Relaxed surfaces of Bi2Se2S (Pnma)

Miller indices refer to the conventional cell with roughly a = 11.9 Å, b = 4.1 Å, c = 11.5 Å. A slab's termination, or an adsorbate's site, needn't be the most stable one. Unless it was free, the lattice is the bulk crystal's, which may come from another functional.

A (100) slab (8 Bi, 4 S and 8 Se atoms), relaxed in r2SCAN+rVV10:
20
Lattice="4.0831 0 0 0 11.3768 0 0 0 25.4393" pbc="T T F"
Se 3.062 7.914 7.118
Bi 1.021 6.204 7.996
S 1.021 10.843 8.3
Se 3.062 4.07 9.16
Bi 3.062 9.606 9.461
Bi 1.021 1.876 10.067
Se 1.021 7.214 10.462
S 3.062 0.557 11.237
Bi 3.062 5.221 11.638
Se 1.021 3.376 12.429
Se 3.062 9.064 13.011
Bi 1.021 10.91 13.801
S 1.021 6.245 14.203
Se 3.062 1.525 14.978
Bi 3.062 7.564 15.373
Bi 1.021 3.918 15.979
Se 1.021 9.758 16.28
S 3.062 5.154 17.139
Bi 3.062 0.516 17.443
Se 1.021 2.226 18.321
